Relaxed structures from a DFT study of Mn on Cu's site at the 1/2⟨110⟩ edge dislocation in Cu (Fm-3m)

They can include metastable forms and reference structures, such as a clean host or a free molecule. Learned potentials proposed many of the starting structures, and made any amorphous part.

The defect in the dipole's cell (Cu743Mn, net moment 3.8 μB), relaxed in PBEsol with the first 506 atoms held:
744
Lattice="39.2928 0 0 0.0652 24.6673 2.1821 0 0 8.7284" pbc="T T T"
Cu 5.089 1.185 0.643
Cu 7.713 1.241 0.63
Cu 12.999 1.242 0.629
Cu 15.63 1.194 0.639
Cu 10.354 1.254 0.627
Cu 18.799 7.198 0.646
Cu 23.487 0.863 0.704
Cu 20.872 0.974 0.684
Cu 2.47 1.083 0.664
Cu 18.251 1.096 0.66
Cu 4.413 7.314 0.707
Cu 16.393 7.328 0.745
Cu 6.801 7.376 0.841
Cu 14.007 7.36 0.882
Cu 9.194 7.347 0.952
Cu 11.606 7.337 0.968
Cu 11.69 3.262 1.247
Cu 1.09 3.043 1.344
Cu 19.637 3.057 1.338
Cu 3.714 3.163 1.313
Cu 6.355 3.248 1.277
Cu 14.358 3.248 1.267
Cu 17.007 3.177 1.303
Cu 9.016 3.266 1.251
Cu 25.071 9.005 1.345
Cu 27.552 8.967 1.328
Cu 30.038 8.955 1.322
Cu 32.524 8.962 1.328
Cu 35.009 8.998 1.342
Cu 22.25 2.94 1.364
Cu 24.846 2.852 1.379
Cu 22.6 9.085 1.366
Cu 37.483 9.075 1.36
Cu 0.648 9.191 1.385
Cu 20.147 9.207 1.397
Cu 3.089 9.328 1.43
Cu 17.708 9.346 1.448
Cu 22.742 15.31 1.433
Cu 5.526 9.432 1.498
Cu 15.269 9.433 1.52
Cu 20.303 15.45 1.482
Cu 2.964 15.559 1.514
Cu 5.437 15.64 1.531
Cu 15.375 15.643 1.532
Cu 17.848 15.568 1.511
Cu 7.921 15.679 1.546
Cu 12.893 15.679 1.548
Cu 10.399 9.442 1.607
Cu 12.832 9.444 1.587
Cu 7.966 9.455 1.571
Cu 10.407 15.689 1.554
Cu 10.356 5.27 1.825
Cu 13.034 5.269 1.841
Cu 4.961 5.233 1.935
Cu 15.742 5.24 1.909
Cu 7.671 5.276 1.856
Cu 21.044 5.02 2.031
Cu 38.989 5.01 2.039
Cu 2.3 5.124 2.001
Cu 18.425 5.138 1.986
Cu 28.745 4.833 2.072
Cu 31.298 4.831 2.073
Cu 23.625 4.925 2.056
Cu 26.189 4.862 2.068
Cu 33.853 4.858 2.071
Cu 36.414 4.918 2.061
Cu 23.883 11.112 2.106
Cu 26.346 11.054 2.075
Cu 21.429 11.22 2.137
Cu 1.818 11.341 2.164
Cu 18.982 11.357 2.171
Cu 4.266 11.46 2.203
Cu 6.72 11.522 2.248
Cu 16.533 11.468 2.212
Cu 21.652 17.459 2.234
Cu 22.181 23.559 2.213
Cu 19.561 23.681 2.189
Cu 3.9 23.779 2.171
Cu 16.947 23.789 2.17
Cu 6.506 23.856 2.16
Cu 9.114 23.892 2.158
Cu 11.727 23.894 2.159
Cu 14.338 23.862 2.16
Cu 9.175 11.532 2.286
Cu 11.625 11.528 2.291
Cu 14.078 11.518 2.26
Cu 19.193 17.585 2.266
Cu 4.123 17.67 2.273
Cu 6.636 17.729 2.274
Cu 14.188 17.732 2.275
Cu 16.699 17.677 2.273
Cu 9.154 17.755 2.276
Cu 11.671 17.755 2.277
Cu 3.779 1.138 2.835
Cu 6.399 1.22 2.817
Cu 14.316 1.224 2.814
Cu 16.941 1.15 2.831
Cu 9.031 1.251 2.81
Cu 11.678 1.251 2.809
Cu 24.998 6.94 2.784
Cu 27.512 6.899 2.781
Cu 30.03 6.886 2.78
Cu 32.547 6.896 2.782
Cu 35.064 6.934 2.784
Cu 22.495 7.017 2.787
Cu 37.572 7.008 2.784
Cu 0.765 7.115 2.794
Cu 20.02 7.13 2.805
Cu 3.209 7.248 2.841
Cu 22.18 0.915 2.877
Cu 19.562 1.036 2.854
Cu 17.591 7.269 2.869
Cu 22.69 13.235 2.871
Cu 20.244 13.369 2.907
Cu 3.01 13.484 2.937
Cu 17.794 13.494 2.938
Cu 5.608 7.36 2.953
Cu 15.2 7.36 2.996
Cu 5.47 13.57 2.965
Cu 7.936 13.607 2.993
Cu 10.403 13.612 3.007
Cu 12.869 13.604 2.997
Cu 15.334 13.572 2.97
Cu 20.692 19.578 3.042
Cu 18.099 19.684 3.009
Cu 5.306 19.753 2.991
Cu 7.864 19.8 2.985
Cu 10.417 19.815 2.985
Cu 12.971 19.803 2.987
Cu 15.529 19.76 2.993
Cu 12.81 7.347 3.118
Cu 7.995 7.365 3.088
Cu 10.399 7.336 3.155
Cu 7.683 3.263 3.444
Cu 10.353 3.264 3.428
Cu 13.026 3.259 3.437
Cu 20.946 2.996 3.534
Cu 39.077 2.984 3.539
Cu 2.4 3.104 3.512
Cu 18.324 3.12 3.504
Cu 5.032 3.214 3.477
Cu 15.685 3.222 3.467
Cu 23.833 9.04 3.537
Cu 26.311 8.982 3.518
Cu 28.795 8.958 3.506
Cu 31.281 8.956 3.506
Cu 33.767 8.975 3.517
Cu 36.248 9.031 3.533
Cu 26.14 2.821 3.565
Cu 23.549 2.892 3.555
Cu 21.371 9.142 3.562
Cu 38.715 9.129 3.553
Cu 1.87 9.259 3.587
Cu 18.926 9.278 3.602
Cu 4.307 9.389 3.643
Cu 21.523 15.38 3.643
Cu 14.05 9.445 3.74
Cu 16.489 9.4 3.664
Cu 6.747 9.452 3.719
Cu 19.077 15.513 3.68
Cu 4.199 15.605 3.705
Cu 16.613 15.611 3.704
Cu 6.678 15.664 3.721
Cu 9.164 15.687 3.733
Cu 11.65 15.686 3.735
Cu 14.135 15.665 3.723
Cu 22.108 21.536 3.732
Cu 19.487 21.659 3.703
Cu 3.956 21.751 3.683
Cu 6.545 21.821 3.673
Cu 14.296 21.827 3.674
Cu 16.885 21.76 3.683
Cu 9.128 21.856 3.671
Cu 11.711 21.858 3.672
Cu 9.183 9.448 3.778
Cu 11.615 9.441 3.786
Cu 9.018 5.274 4.016
Cu 11.693 5.269 4.009
Cu 17.093 5.196 4.133
Cu 6.315 5.265 4.074
Cu 14.385 5.262 4.051
Cu 24.909 4.889 4.246
Cu 35.132 4.884 4.25
Cu 22.338 4.968 4.228
Cu 37.699 4.961 4.234
Cu 0.993 5.065 4.204
Cu 19.741 5.077 4.194
Cu 3.622 5.183 4.154
Cu 27.468 4.844 4.253
Cu 30.021 4.828 4.255
Cu 32.575 4.841 4.255
Cu 25.114 11.077 4.273
Cu 22.654 11.16 4.304
Cu 0.595 11.273 4.329
Cu 20.205 11.288 4.336
Cu 5.203 23.822 4.347
Cu 15.642 23.831 4.346
Cu 7.809 23.879 4.34
Cu 10.42 23.897 4.341
Cu 13.033 23.882 4.341
Cu 3.041 11.406 4.365
Cu 17.758 11.419 4.373
Cu 5.492 11.499 4.407
Cu 15.305 11.501 4.418
Cu 22.862 17.388 4.38
Cu 20.428 17.526 4.438
Cu 23.492 23.503 4.407
Cu 20.87 23.62 4.383
Cu 2.595 23.727 4.363
Cu 18.253 23.739 4.361
Cu 7.948 11.531 4.452
Cu 10.4 11.53 4.475
Cu 12.851 11.526 4.461
Cu 17.949 17.636 4.453
Cu 5.379 17.704 4.455
Cu 7.895 17.745 4.457
Cu 12.93 17.747 4.459
Cu 15.445 17.709 4.456
Cu 10.413 17.758 4.459
Cu 20.872 0.974 5.048
Cu 2.47 1.083 5.029
Cu 18.251 1.096 5.024
Cu 5.089 1.185 5.007
Cu 7.713 1.241 4.994
Cu 12.999 1.242 4.993
Cu 15.63 1.194 5.003
Cu 10.354 1.254 4.991
Cu 26.254 6.915 4.964
Cu 28.771 6.889 4.962
Cu 31.288 6.888 4.963
Cu 33.806 6.911 4.966
Cu 23.744 6.974 4.967
Cu 36.32 6.966 4.966
Cu 21.253 7.069 4.975
Cu 38.819 7.058 4.969
Cu 1.993 7.179 4.992
Cu 18.799 7.198 5.011
Cu 23.916 13.183 5.031
Cu 23.487 0.863 5.068
Cu 4.413 7.314 5.071
Cu 16.393 7.328 5.109
Cu 21.467 13.3 5.072
Cu 1.784 13.423 5.105
Cu 19.02 13.436 5.105
Cu 4.239 13.533 5.133
Cu 16.565 13.54 5.136
Cu 6.801 7.376 5.206
Cu 14.007 7.36 5.246
Cu 6.703 13.594 5.162
Cu 9.17 13.612 5.185
Cu 11.636 13.61 5.187
Cu 14.101 13.593 5.167
Cu 22.005 19.517 5.248
Cu 19.391 19.634 5.205
Cu 4.023 19.717 5.18
Cu 16.812 19.727 5.182
Cu 6.586 19.781 5.169
Cu 9.141 19.811 5.166
Cu 11.694 19.812 5.167
Cu 14.249 19.785 5.171
Cu 9.194 7.347 5.316
Cu 11.606 7.337 5.332
Cu 6.355 3.248 5.641
Cu 14.358 3.248 5.632
Cu 9.016 3.266 5.615
Cu 11.69 3.262 5.612
Cu 22.25 2.94 5.728
Cu 24.846 2.852 5.743
Cu 1.09 3.043 5.708
Cu 19.637 3.057 5.702
Cu 3.714 3.163 5.677
Cu 17.007 3.177 5.668
Cu 25.071 9.005 5.709
Cu 27.552 8.967 5.693
Cu 30.038 8.955 5.686
Cu 32.524 8.962 5.692
Cu 35.009 8.998 5.707
Cu 22.6 9.085 5.73
Cu 37.483 9.075 5.724
Cu 0.648 9.191 5.75
Cu 20.147 9.207 5.761
Cu 3.089 9.328 5.794
Cu 17.708 9.346 5.812
Cu 22.742 15.31 5.798
Cu 20.303 15.45 5.846
Cu 5.526 9.432 5.862
Cu 15.269 9.433 5.884
Cu 7.966 9.455 5.936
Cu 2.964 15.559 5.878
Cu 5.437 15.64 5.896
Cu 15.375 15.643 5.896
Cu 17.848 15.568 5.875
Cu 7.921 15.679 5.91
Cu 10.407 15.689 5.918
Cu 12.893 15.679 5.912
Cu 20.795 21.598 5.898
Cu 18.184 21.713 5.874
Cu 5.251 21.791 5.859
Cu 7.837 21.843 5.854
Cu 13.003 21.847 5.855
Cu 15.589 21.798 5.86
Cu 10.42 21.861 5.854
Cu 10.399 9.442 5.971
Cu 12.832 9.444 5.951
Cu 7.671 5.276 6.22
Cu 10.356 5.27 6.189
Cu 13.034 5.268 6.205
Cu 18.425 5.138 6.35
Cu 4.961 5.233 6.299
Cu 15.742 5.24 6.273
Cu 28.745 4.833 6.436
Cu 31.298 4.831 6.437
Cu 23.625 4.925 6.421
Cu 26.189 4.862 6.432
Cu 33.853 4.858 6.435
Cu 36.414 4.918 6.425
Cu 21.044 5.02 6.395
Cu 38.989 5.01 6.403
Cu 2.3 5.124 6.365
Cu 26.346 11.054 6.439
Cu 23.883 11.112 6.471
Cu 21.429 11.22 6.501
Cu 1.818 11.341 6.528
Cu 18.982 11.357 6.535
Cu 3.9 23.779 6.536
Cu 16.947 23.789 6.534
Cu 6.506 23.856 6.524
Cu 9.114 23.892 6.523
Cu 11.727 23.894 6.523
Cu 14.338 23.862 6.525
Cu 4.266 11.46 6.567
Cu 6.72 11.522 6.612
Cu 9.175 11.532 6.65
Cu 14.078 11.518 6.624
Cu 16.533 11.468 6.577
Cu 21.652 17.459 6.599
Cu 19.193 17.585 6.631
Cu 4.123 17.67 6.637
Cu 6.636 17.729 6.638
Cu 14.188 17.732 6.639
Cu 16.699 17.677 6.637
Cu 9.154 17.755 6.641
Cu 11.671 17.755 6.642
Cu 22.181 23.559 6.577
Cu 19.561 23.681 6.553
Cu 11.625 11.528 6.655
Cu 24.998 6.94 7.148
Cu 27.512 6.899 7.145
Cu 30.03 6.886 7.144
Cu 32.547 6.896 7.146
Cu 35.064 6.934 7.148
Cu 37.572 7.008 7.148
Cu 22.18 0.915 7.241
Cu 19.562 1.036 7.218
Cu 3.779 1.138 7.199
Cu 6.399 1.22 7.181
Cu 14.316 1.224 7.178
Cu 16.941 1.15 7.195
Cu 9.031 1.251 7.173
Cu 11.678 1.251 7.173
Cu 22.495 7.017 7.151
Cu 0.765 7.115 7.157
Cu 20.02 7.13 7.168
Cu 3.209 7.248 7.204
Cu 17.591 7.269 7.233
Cu 22.69 13.235 7.235
Cu 5.608 7.36 7.316
Cu 20.244 13.369 7.271
Cu 3.01 13.484 7.302
Cu 17.794 13.494 7.303
Cu 5.47 13.57 7.33
Cu 15.334 13.572 7.334
Cu 7.864 19.8 7.349
Cu 10.417 19.815 7.349
Cu 15.2 7.36 7.36
Cu 7.936 13.607 7.357
Cu 10.403 13.612 7.371
Cu 12.869 13.604 7.362
Cu 20.692 19.578 7.406
Cu 18.099 19.684 7.374
Cu 5.306 19.753 7.355
Cu 12.971 19.803 7.351
Cu 15.529 19.76 7.357
Cu 10.399 7.336 7.519
Cu 12.809 7.347 7.482
Cu 7.995 7.365 7.452
Cu 5.032 3.214 7.841
Cu 15.685 3.222 7.83
Cu 7.683 3.263 7.808
Cu 10.353 3.264 7.792
Cu 13.026 3.259 7.801
Cu 26.14 2.821 7.929
Cu 23.549 2.892 7.919
Cu 20.946 2.996 7.898
Cu 39.077 2.984 7.902
Cu 2.4 3.104 7.875
Cu 18.324 3.12 7.868
Cu 23.833 9.04 7.901
Cu 26.311 8.982 7.882
Cu 28.795 8.958 7.869
Cu 31.281 8.956 7.869
Cu 33.767 8.975 7.881
Cu 36.248 9.031 7.896
Cu 21.371 9.142 7.926
Cu 38.715 9.129 7.917
Cu 1.87 9.259 7.951
Cu 18.926 9.278 7.965
Cu 4.307 9.389 8.007
Cu 16.489 9.4 8.028
Cu 21.523 15.379 8.007
Cu 19.077 15.513 8.045
Cu 3.956 21.751 8.048
Cu 6.545 21.821 8.037
Cu 14.296 21.827 8.038
Cu 16.885 21.76 8.048
Cu 9.128 21.856 8.036
Cu 11.711 21.858 8.036
Cu 9.183 9.448 8.142
Cu 14.05 9.445 8.104
Cu 6.747 9.452 8.083
Cu 4.199 15.605 8.07
Cu 16.613 15.611 8.069
Cu 6.678 15.664 8.086
Cu 9.164 15.687 8.098
Cu 11.65 15.686 8.099
Cu 14.135 15.665 8.088
Cu 22.108 21.536 8.097
Cu 19.487 21.659 8.067
Cu 11.615 9.441 8.15
Cu 6.315 5.265 8.438
Cu 9.018 5.274 8.38
Cu 11.693 5.269 8.373
Cu 14.385 5.262 8.414
Cu 3.622 5.183 8.518
Cu 17.093 5.196 8.497
Cu 27.468 4.844 8.616
Cu 30.021 4.828 8.618
Cu 32.575 4.841 8.619
Cu 24.909 4.889 8.609
Cu 35.132 4.884 8.613
Cu 22.338 4.968 8.592
Cu 37.699 4.961 8.597
Cu 0.993 5.065 8.568
Cu 19.741 5.077 8.558
Cu 25.114 11.077 8.637
Cu 22.654 11.16 8.668
Cu 0.595 11.273 8.693
Cu 20.205 11.288 8.699
Cu 3.041 11.406 8.729
Cu 17.758 11.419 8.737
Cu 22.862 17.388 8.744
Cu 20.87 23.62 8.748
Cu 2.595 23.727 8.727
Cu 18.253 23.739 8.725
Cu 5.203 23.822 8.711
Cu 15.642 23.831 8.711
Cu 7.809 23.879 8.705
Cu 10.42 23.897 8.706
Cu 13.033 23.882 8.706
Cu 5.492 11.499 8.771
Cu 7.948 11.531 8.816
Cu 10.4 11.53 8.839
Cu 12.851 11.526 8.825
Cu 15.305 11.501 8.782
Cu 20.428 17.526 8.803
Cu 17.949 17.636 8.818
Cu 5.379 17.704 8.82
Cu 7.895 17.745 8.822
Cu 12.93 17.747 8.823
Cu 15.445 17.709 8.821
Cu 10.413 17.758 8.824
Cu 23.492 23.503 8.771
Cu 26.254 6.915 9.328
Cu 28.771 6.889 9.326
Cu 31.288 6.888 9.327
Cu 33.806 6.911 9.329
Cu 23.744 6.974 9.331
Cu 36.32 6.966 9.33
Cu 21.253 7.069 9.338
Cu 38.819 7.058 9.332
Cu 1.993 7.179 9.356
Cu 23.916 13.183 9.396
Cu 21.467 13.3 9.436
Cu 1.784 13.423 9.47
Cu 19.02 13.436 9.47
Cu 4.239 13.533 9.498
Cu 16.565 13.54 9.501
Cu 6.703 13.594 9.527
Cu 9.17 13.612 9.549
Cu 14.101 13.593 9.532
Cu 4.023 19.717 9.545
Cu 16.812 19.727 9.546
Cu 6.586 19.781 9.534
Cu 9.141 19.811 9.531
Cu 11.694 19.812 9.532
Cu 14.249 19.785 9.536
Cu 11.636 13.61 9.552
Cu 22.005 19.517 9.613
Cu 19.391 19.634 9.57
Cu 18.184 21.713 10.239
Cu 5.251 21.791 10.224
Cu 7.837 21.843 10.218
Cu 13.003 21.847 10.22
Cu 15.589 21.798 10.224
Cu 10.42 21.861 10.219
Cu 20.795 21.598 10.263
Cu 31.32 0.75 0.713
Cu 26.096 0.788 0.714
Cu 28.703 0.756 0.716
Cu 33.928 0.784 0.712
Cu 36.539 0.863 0.705
Cu 39.147 0.965 0.686
Cu 27.432 2.802 1.385
Cu 30.017 2.783 1.384
Cu 32.599 2.798 1.384
Cu 35.183 2.847 1.38
Cu 37.778 2.934 1.367
Cu 25.179 15.216 1.362
Cu 34.924 15.198 1.376
Cu 37.359 15.307 1.443
Cu 0.507 15.441 1.489
Cu 28.844 17.304 1.914
Cu 31.256 17.291 1.923
Cu 33.652 17.233 2.047
Cu 26.447 17.282 2.006
Cu 28.811 11.034 2.053
Cu 31.277 11.028 2.055
Cu 33.745 11.043 2.077
Cu 36.21 11.102 2.104
Cu 38.665 11.209 2.132
Cu 24.061 17.326 2.143
Cu 36.035 17.324 2.169
Cu 38.453 17.455 2.246
Cu 27.431 23.407 2.244
Cu 30.068 23.399 2.247
Cu 32.721 23.404 2.239
Cu 24.803 23.458 2.234
Cu 35.356 23.465 2.233
Cu 37.968 23.555 2.212
Cu 1.29 23.671 2.191
Cu 1.625 17.575 2.271
Cu 25.142 13.148 2.826
Cu 27.597 13.118 2.781
Cu 30.048 13.111 2.765
Cu 32.5 13.105 2.788
Cu 34.956 13.134 2.831
Cu 30.015 0.745 2.895
Cu 24.791 0.821 2.892
Cu 27.4 0.765 2.897
Cu 32.625 0.762 2.893
Cu 35.23 0.815 2.89
Cu 37.84 0.908 2.878
Cu 1.162 1.024 2.858
Cu 37.408 13.228 2.872
Cu 0.561 13.358 2.908
Cu 0.157 19.569 3.037
Cu 2.74 19.674 3.007
Cu 23.333 19.458 3.098
Cu 36.831 19.455 3.082
Cu 26.034 19.385 3.181
Cu 28.724 19.375 3.224
Cu 31.393 19.368 3.238
Cu 34.146 19.367 3.175
Cu 26.399 15.199 3.506
Cu 28.833 15.201 3.455
Cu 31.265 15.19 3.463
Cu 33.702 15.174 3.527
Cu 28.725 2.787 3.566
Cu 31.308 2.785 3.567
Cu 33.891 2.817 3.565
Cu 36.478 2.885 3.556
Cu 36.141 15.246 3.594
Cu 23.959 15.253 3.583
Cu 38.577 15.374 3.651
Cu 1.733 15.504 3.686
Cu 38.042 21.533 3.73
Cu 1.361 21.65 3.703
Cu 24.744 21.43 3.769
Cu 27.399 21.388 3.799
Cu 30.066 21.382 3.809
Cu 32.754 21.368 3.777
Cu 35.414 21.426 3.761
Cu 27.641 17.293 4.131
Cu 30.047 17.304 4.085
Cu 32.453 17.277 4.147
Cu 27.578 11.041 4.244
Cu 30.044 11.03 4.233
Cu 32.511 11.033 4.246
Cu 34.978 11.066 4.273
Cu 37.438 11.15 4.3
Cu 25.254 17.288 4.258
Cu 34.842 17.27 4.291
Cu 37.239 17.387 4.399
Cu 0.388 17.517 4.446
Cu 26.115 23.426 4.424
Cu 28.751 23.396 4.428
Cu 31.403 23.387 4.421
Cu 34.035 23.417 4.414
Cu 36.658 23.5 4.404
Cu 39.276 23.612 4.384
Cu 2.872 17.626 4.455
Cu 26.37 13.128 4.984
Cu 28.822 13.115 4.95
Cu 31.273 13.107 4.955
Cu 33.728 13.112 4.993
Cu 36.183 13.175 5.035
Cu 28.708 0.75 5.077
Cu 31.321 0.749 5.077
Cu 26.096 0.787 5.078
Cu 33.928 0.783 5.075
Cu 36.534 0.857 5.066
Cu 39.146 0.964 5.05
Cu 38.631 13.292 5.073
Cu 38.143 19.512 5.24
Cu 1.452 19.624 5.202
Cu 24.679 19.412 5.321
Cu 35.498 19.403 5.302
Cu 27.388 19.376 5.394
Cu 30.056 19.372 5.414
Cu 32.765 19.364 5.378
Cu 30.047 15.198 5.633
Cu 27.433 2.799 5.748
Cu 30.017 2.782 5.748
Cu 32.599 2.798 5.748
Cu 35.183 2.846 5.744
Cu 37.776 2.932 5.73
Cu 25.179 15.216 5.727
Cu 27.616 15.198 5.657
Cu 32.481 15.184 5.669
Cu 34.922 15.203 5.742
Cu 37.359 15.307 5.808
Cu 0.507 15.441 5.853
Cu 34.083 21.391 5.949
Cu 23.423 21.478 5.933
Cu 36.726 21.474 5.927
Cu 0.056 21.592 5.898
Cu 2.661 21.704 5.875
Cu 26.069 21.4 5.968
Cu 28.736 21.382 5.99
Cu 31.417 21.373 5.974
Cu 28.841 17.304 6.278
Cu 31.25 17.291 6.279
Cu 28.81 11.032 6.417
Cu 31.277 11.028 6.419
Cu 33.745 11.043 6.442
Cu 26.446 17.281 6.371
Cu 33.645 17.261 6.393
Cu 36.21 11.102 6.468
Cu 38.664 11.209 6.496
Cu 24.061 17.326 6.507
Cu 36.032 17.322 6.535
Cu 38.452 17.454 6.611
Cu 1.625 17.575 6.635
Cu 27.432 23.405 6.609
Cu 30.081 23.387 6.607
Cu 32.721 23.402 6.597
Cu 24.803 23.458 6.598
Cu 35.344 23.452 6.592
Cu 37.965 23.552 6.576
Cu 1.29 23.671 6.555
Cu 27.596 13.119 7.146
Cu 30.045 13.107 7.128
Cu 37.839 0.908 7.241
Cu 1.161 1.024 7.222
Cu 25.142 13.148 7.19
Cu 32.5 13.105 7.151
Cu 34.958 13.135 7.195
Cu 37.408 13.229 7.237
Cu 30.014 0.747 7.26
Cu 24.791 0.82 7.256
Cu 27.402 0.764 7.26
Cu 32.625 0.764 7.259
Cu 35.231 0.817 7.255
Cu 0.561 13.358 7.272
Cu 0.156 19.569 7.399
Cu 2.74 19.674 7.372
Cu 26.035 19.385 7.543
Cu 34.137 19.378 7.503
Cu 23.332 19.459 7.463
Cu 36.825 19.454 7.452
Cu 28.728 19.374 7.595
Cu 31.413 19.363 7.567
Cu 28.832 15.201 7.82
Cu 31.259 15.177 7.822
Cu 28.725 2.787 7.93
Cu 31.308 2.786 7.931
Cu 33.891 2.818 7.93
Cu 36.479 2.886 7.92
Cu 26.398 15.2 7.871
Cu 33.703 15.178 7.884
Cu 23.959 15.253 7.947
Cu 36.14 15.25 7.96
Cu 38.577 15.374 8.015
Cu 1.732 15.504 8.05
Cu 24.744 21.43 8.133
Cu 32.752 21.385 8.147
Cu 35.404 21.425 8.124
Cu 38.038 21.531 8.093
Cu 1.36 21.649 8.067
Cu 27.401 21.386 8.163
Cu 30.082 21.374 8.168
Cu 30.049 17.308 8.449
Cu 32.443 17.243 8.5
Cu 27.642 17.293 8.496
Cu 27.578 11.04 8.608
Cu 30.044 11.029 8.597
Cu 32.511 11.032 8.61
Cu 34.978 11.066 8.637
Cu 25.254 17.288 8.622
Cu 37.439 11.15 8.664
Cu 34.828 17.288 8.655
Cu 39.275 23.611 8.747
Cu 37.234 17.387 8.762
Cu 0.387 17.517 8.809
Cu 2.872 17.626 8.819
Cu 26.115 23.425 8.786
Cu 28.756 23.391 8.789
Cu 31.401 23.393 8.788
Cu 34.036 23.424 8.781
Cu 36.655 23.498 8.767
Cu 26.37 13.128 9.348
Cu 28.822 13.114 9.314
Cu 31.272 13.105 9.318
Cu 33.728 13.112 9.355
Cu 36.184 13.174 9.398
Cu 38.631 13.292 9.437
Cu 38.148 19.511 9.603
Cu 1.452 19.623 9.566
Cu 24.678 19.412 9.685
Mn 32.775 19.353 9.744
Cu 35.492 19.413 9.668
Cu 27.382 19.376 9.756
Cu 30.067 19.375 9.779
Cu 27.617 15.198 10.021
Cu 30.048 15.197 9.997
Cu 32.481 15.174 10.032
Cu 2.66 21.704 10.239
Cu 26.069 21.4 10.332
Cu 34.098 21.411 10.329
Cu 23.423 21.478 10.297
Cu 36.732 21.479 10.292
Cu 0.057 21.592 10.261
Cu 28.733 21.384 10.352
Cu 31.401 21.391 10.353
